Relaxed surfaces of La3As2Ba2S3 (I4/mmm)

Miller indices refer to the conventional cell with roughly a = 4.4 Å, c = 31.2 Å. A slab's termination, or an adsorbate's site, needn't be the most stable one. Unless it was free, the lattice is the bulk crystal's, which may come from another functional.

A (001) slab with Ba2S2 beyond the crystal's formula (2 As, 4 Ba, 3 La and 5 S atoms), relaxed in r2SCAN:
14
Lattice="4.3902 0 0 0 4.3902 0 0 0 34.8686" pbc="T T F"
S 0 0 8.017
Ba 2.195 2.195 8.062
Ba 0 0 11.212
S 2.195 2.195 11.324
As 0 0 14.45
La 2.195 2.195 14.394
La 0 0 17.434
S 2.195 2.195 17.434
As 0 0 20.419
La 2.195 2.195 20.475
S 2.195 2.195 23.545
Ba 0 0 23.656
Ba 2.195 2.195 26.807
S 0 0 26.852

A (001) slab (2 As, 2 Ba, 3 La and 3 S atoms), relaxed in r2SCAN:
10
Lattice="4.3902 0 0 0 4.3902 0 0 0 28.2506" pbc="T T F"
Ba 0 0 7.946
S 2.195 2.195 8.096
As 0 0 11.128
La 2.195 2.195 11.091
La 0 0 14.125
S 2.195 2.195 14.125
As 0 0 17.122
La 2.195 2.195 17.16
S 2.195 2.195 20.155
Ba 0 0 20.304

A (001) slab with As2Ba2La3S beyond the crystal's formula (8 As, 8 Ba, 12 La and 10 S atoms), relaxed in r2SCAN:
38
Lattice="4.3902 0 0 0 8.7805 0 0 0 43.8537" pbc="T T F"
Ba 0 4.439 7.932
Ba 0 8.732 7.932
S 2.195 6.586 8.077
As 0 0.012 11.095
As 0 4.377 11.095
La 2.195 6.585 11.122
La 2.195 2.195 11.234
La 0 4.413 14.122
S 2.195 6.585 14.137
La 0 8.758 14.122
S 2.195 2.195 14.151
As 0 0 17.113
As 0 4.39 17.113
La 2.195 2.195 17.166
La 2.195 6.585 17.157
S 2.195 2.195 20.196
S 2.195 6.585 20.196
Ba 0 4.392 20.348
Ba 0 8.779 20.348
Ba 2.195 2.194 23.506
Ba 2.195 6.587 23.506
S 0 0 23.657
S 0 4.39 23.657
La 0 0 26.697
As 2.195 2.196 26.74
La 0 4.391 26.688
As 2.195 6.585 26.74
S 0 0 29.717
La 2.195 2.173 29.732
S 0 4.39 29.703
La 2.195 6.608 29.732
La 0 4.391 32.619
La 0 0.001 32.732
As 2.195 2.208 32.759
As 2.195 6.574 32.759
S 0 0 35.776
Ba 2.195 2.146 35.922
Ba 2.195 6.634 35.922

A (001) slab with Ba2La3S3 beyond the crystal's formula (6 As, 8 Ba, 12 La and 12 S atoms), relaxed in r2SCAN:
38
Lattice="4.3902 0 0 0 8.7805 0 0 0 43.8537" pbc="T T F"
Ba 0 4.4 8.042
Ba 0 0.009 8.32
S 2.195 2.187 8.279
S 2.195 6.612 8.28
La 2.195 2.324 11.233
As 0 4.396 11.198
La 2.195 6.468 11.234
La 0 0.002 14.088
S 2.195 2.19 14.179
La 0 4.393 14.18
S 2.195 6.595 14.182
As 0 0.001 17.056
La 2.195 2.202 17.162
As 0 4.393 17.159
La 2.195 6.581 17.164
S 2.195 2.192 20.196
S 2.195 6.589 20.212
Ba 0 8.779 20.326
Ba 0 4.393 20.367
Ba 2.195 2.193 23.487
Ba 2.195 6.587 23.528
S 0 8.777 23.642
S 0 4.393 23.658
La 0 0.004 26.69
As 2.195 2.193 26.695
La 0 4.383 26.692
As 2.195 6.584 26.798
La 2.195 2.192 29.674
S 0 4.395 29.674
S 0 8.771 29.672
La 2.195 6.583 29.766
La 0 0.118 32.619
La 0 4.262 32.621
As 2.195 2.19 32.656
Ba 2.195 6.576 35.534
S 0 4.398 35.575
S 0 8.754 35.573
Ba 2.195 2.185 35.811
